Relaxed structures: Fm-3m BaO(100) on Pm-3m CsBr(100)

5 cells of BaO(100) on 4 of CsBr(100), with [031] along [001]; the film is strained by −2.1% and −2.1% in the plane and +1.7% along its normal. The learned potential PET-MAD placed the film on the substrate, for up to three pairs of terminations. DFT then relaxed up to 6 Å on each side of the interface, with the rest of the substrate held and the rest of the film rigid, and the same atoms of each slab alone.

The interface (35 Ba, 20 Br, 20 Cs and 35 O atoms), relaxed in r2SCAN+rVV10:
110
Lattice="0 8.5418 0 -8.5418 0 0 0 0 56" pbc="T T F"
Br -6.41 2.138 7.593
Br -2.139 6.409 7.593
Cs -4.266 0.006 9.397
Cs 0 0 9.401
Cs -8.537 4.277 9.397
Cs -4.271 4.271 9.401
Br -2.133 2.137 11.443
Br -6.404 6.408 11.443
Br -6.41 2.137 11.653
Br -2.139 6.408 11.653
Cs -4.271 0 13.674
Cs 0 0 13.674
Cs -4.271 4.271 13.674
Cs 0 4.271 13.674
Br -6.406 2.135 15.809
Br -2.135 2.135 15.809
Br -6.406 6.406 15.809
Br -2.135 6.406 15.809
Cs -4.271 0 17.945
Cs 0 0 17.945
Cs -4.271 4.271 17.945
Cs 0 4.271 17.945
Br -6.406 2.135 20.08
Br -2.135 2.135 20.08
Br -6.406 6.406 20.08
Br -2.135 6.406 20.08
Cs -4.271 0 22.216
Cs 0 0 22.216
Cs -4.271 4.271 22.216
Cs 0 4.271 22.216
Br -2.138 2.131 24.269
Br -6.409 6.403 24.269
Br -6.407 2.128 24.513
Br -2.14 6.404 24.508
Cs -4.278 4.269 26.548
Cs -0.012 4.256 26.541
Cs -8.541 8.53 26.553
Cs -4.274 8.535 26.562
Br -2.141 2.13 28.3
Br -6.419 6.389 28.3
Ba -1.328 0.462 31.523
Ba -3.018 3.825 31.523
Ba -8.126 5.569 31.523
Ba -4.762 7.258 31.524
Ba -6.445 2.144 31.608
O -2.173 6.414 31.605
O -3.909 1.256 31.729
O -0.44 3.03 31.734
O -5.558 4.678 31.735
O -7.332 8.148 31.729
O -1.326 0.43 34.24
O -3.021 3.856 34.238
O -8.158 5.567 34.239
O -4.732 7.262 34.238
Ba -3.877 1.282 34.334
O -6.444 2.143 34.258
Ba -0.47 3.004 34.335
Ba -5.583 4.71 34.336
Ba -2.173 6.414 34.287
Ba -7.306 8.117 34.334
Ba -1.319 0.435 37.144
O -3.882 1.289 37.144
Ba -6.444 2.143 37.144
O -0.465 2.997 37.144
Ba -3.027 3.851 37.144
O -5.59 4.705 37.144
Ba -8.152 5.56 37.144
O -2.173 6.414 37.144
Ba -4.736 7.268 37.144
O -7.298 8.122 37.144
O -1.319 0.435 39.949
Ba -3.882 1.289 39.949
O -6.444 2.143 39.949
Ba -0.465 2.997 39.949
O -3.027 3.851 39.949
Ba -5.59 4.705 39.949
O -8.152 5.56 39.949
Ba -2.173 6.414 39.949
O -4.736 7.268 39.949
Ba -7.298 8.122 39.949
Ba -1.319 0.435 42.754
O -3.882 1.289 42.754
Ba -6.444 2.143 42.754
O -0.465 2.997 42.754
Ba -3.027 3.851 42.754
O -5.59 4.705 42.754
Ba -8.152 5.56 42.754
O -2.173 6.414 42.754
Ba -4.736 7.268 42.754
O -7.298 8.122 42.754
O -1.325 0.437 45.636
Ba -3.881 1.291 45.572
O -6.451 2.146 45.636
Ba -0.464 2.999 45.572
O -3.034 3.854 45.636
Ba -5.589 4.708 45.572
O -8.159 5.562 45.636
Ba -2.172 6.416 45.572
O -4.742 7.271 45.636
Ba -7.297 8.124 45.572
O -3.884 1.28 48.192
O -0.467 2.988 48.192
O -5.592 4.697 48.192
O -2.176 6.405 48.192
O -7.301 8.113 48.192
Ba -1.319 0.431 48.355
Ba -6.444 2.14 48.355
Ba -3.027 3.848 48.355
Ba -8.152 5.557 48.355
Ba -4.736 7.265 48.355

The strained slab of Fm-3m BaO(100) alone (35 Ba and 35 O atoms), relaxed in r2SCAN+rVV10:
70
Lattice="0 8.5418 0 -8.5418 0 0 0 0 30.24" pbc="T T F"
Ba -1.318 0.435 6.724
Ba -6.444 2.143 6.727
Ba -3.027 3.851 6.725
Ba -8.152 5.559 6.725
Ba -4.735 7.268 6.725
O -3.882 1.286 6.881
O -0.467 2.994 6.881
O -5.592 4.703 6.881
O -2.175 6.411 6.881
O -7.301 8.119 6.881
O -1.319 0.435 9.41
O -6.444 2.143 9.406
O -3.028 3.852 9.409
O -8.152 5.56 9.409
O -4.736 7.268 9.409
Ba -3.88 1.288 9.503
Ba -0.465 2.997 9.504
Ba -5.589 4.706 9.503
Ba -2.172 6.414 9.502
Ba -7.298 8.122 9.503
Ba -1.317 0.435 12.319
O -3.879 1.29 12.319
Ba -6.442 2.144 12.319
O -0.462 2.998 12.319
Ba -3.025 3.852 12.319
O -5.588 4.706 12.319
Ba -8.15 5.561 12.319
O -2.171 6.415 12.319
Ba -4.733 7.269 12.319
O -7.296 8.123 12.319
O -1.317 0.435 15.124
Ba -3.879 1.29 15.124
O -6.442 2.144 15.124
Ba -0.462 2.998 15.124
O -3.025 3.852 15.124
Ba -5.588 4.706 15.124
O -8.15 5.561 15.124
Ba -2.171 6.415 15.124
O -4.733 7.269 15.124
Ba -7.296 8.123 15.124
Ba -1.317 0.435 17.929
O -3.879 1.29 17.929
Ba -6.442 2.144 17.929
O -0.462 2.998 17.929
Ba -3.025 3.852 17.929
O -5.588 4.706 17.929
Ba -8.15 5.561 17.929
O -2.171 6.415 17.929
Ba -4.733 7.269 17.929
O -7.296 8.123 17.929
Ba -3.878 1.292 20.747
Ba -0.462 3 20.747
Ba -5.587 4.709 20.747
Ba -2.17 6.417 20.747
Ba -7.295 8.125 20.747
O -1.323 0.438 20.811
O -6.448 2.146 20.811
O -3.031 3.855 20.811
O -8.157 5.563 20.811
O -4.74 7.271 20.811
O -3.882 1.281 23.367
O -0.465 2.989 23.367
O -5.59 4.697 23.367
O -2.173 6.406 23.367
O -7.298 8.114 23.367
Ba -1.317 0.432 23.531
Ba -6.442 2.141 23.531
Ba -3.025 3.849 23.531
Ba -8.15 5.557 23.531
Ba -4.733 7.266 23.531

The interface (35 Ba, 20 Br, 20 Cs and 35 O atoms), relaxed in r2SCAN+rVV10:
110
Lattice="0 8.5418 0 -8.5418 0 0 0 0 53.76" pbc="T T F"
Cs -4.265 4.261 6.651
Cs -8.536 8.532 6.651
Br -6.405 2.132 8.418
Br -2.125 2.131 8.42
Br -6.396 6.402 8.42
Br -2.134 6.402 8.418
Cs -8.536 4.268 10.448
Cs -4.265 8.539 10.448
Cs -4.267 4.268 10.7
Cs -8.538 8.539 10.7
Br -6.406 2.135 12.717
Br -2.135 2.135 12.717
Br -6.406 6.406 12.717
Br -2.135 6.406 12.717
Cs -4.271 0 14.852
Cs 0 0 14.852
Cs -4.271 4.271 14.852
Cs 0 4.271 14.852
Br -6.406 2.135 16.988
Br -2.135 2.135 16.988
Br -6.406 6.406 16.988
Br -2.135 6.406 16.988
Cs -4.271 0 19.123
Cs 0 0 19.123
Cs -4.271 4.271 19.123
Cs 0 4.271 19.123
Br -6.406 2.135 21.259
Br -2.135 2.135 21.259
Br -6.406 6.406 21.259
Br -2.135 6.406 21.259
Cs -4.272 0.001 23.259
Cs -0.001 4.277 23.259
Cs -0.005 -0.001 23.558
Cs -4.277 4.287 23.57
Br -6.409 2.137 25.544
Br -2.131 2.152 25.537
Br -6.424 6.409 25.576
Br -2.149 6.43 25.569
Cs -4.284 0.037 27.167
Cs -0.004 4.259 27.171
Ba -0.058 0.145 30.129
Ba -5.211 1.899 30.301
Ba -1.813 3.536 30.327
Ba -6.841 5.314 30.312
Ba -3.433 6.928 30.341
O -2.639 0.957 30.409
O -7.784 2.731 30.39
O -0.868 6.096 30.427
O -6.004 7.872 30.41
O -4.33 4.413 30.543
O -0.055 0.152 32.943
Ba -2.609 0.985 33.047
O -5.188 1.858 32.975
Ba -7.758 2.702 33.036
O -1.765 3.557 32.983
O -6.884 5.281 32.981
O -3.464 6.977 32.989
Ba -6.044 7.857 33.045
Ba -4.331 4.414 33.125
Ba -0.885 6.136 33.055
Ba -0.053 0.148 35.882
O -2.616 1.002 35.882
Ba -5.179 1.856 35.882
O -7.741 2.711 35.882
Ba -1.762 3.565 35.882
O -4.324 4.419 35.882
Ba -6.887 5.273 35.882
O -0.908 6.127 35.882
Ba -3.47 6.981 35.882
O -6.033 7.836 35.882
O -0.053 0.148 38.687
Ba -2.616 1.002 38.687
O -5.179 1.856 38.687
Ba -7.741 2.711 38.687
O -1.762 3.565 38.687
Ba -4.324 4.419 38.687
O -6.887 5.273 38.687
Ba -0.908 6.127 38.687
O -3.47 6.981 38.687
Ba -6.033 7.836 38.687
Ba -0.053 0.148 41.492
O -2.616 1.002 41.492
Ba -5.179 1.856 41.492
O -7.741 2.711 41.492
Ba -1.762 3.565 41.492
O -4.324 4.419 41.492
Ba -6.887 5.273 41.492
O -0.908 6.127 41.492
Ba -3.47 6.981 41.492
O -6.033 7.836 41.492
Ba -2.615 1.004 44.31
Ba -7.74 2.713 44.31
Ba -4.323 4.421 44.31
Ba -0.907 6.13 44.31
Ba -6.032 7.838 44.31
O -0.06 0.151 44.374
O -5.185 1.859 44.374
O -1.768 3.567 44.374
O -6.893 5.276 44.374
O -3.477 6.984 44.374
O -2.619 0.993 46.93
O -7.744 2.702 46.93
O -4.327 4.41 46.93
O -0.91 6.119 46.93
O -6.035 7.827 46.93
Ba -0.053 0.145 47.094
Ba -5.178 1.853 47.094
Ba -1.762 3.562 47.094
Ba -6.887 5.27 47.094
Ba -3.47 6.978 47.094
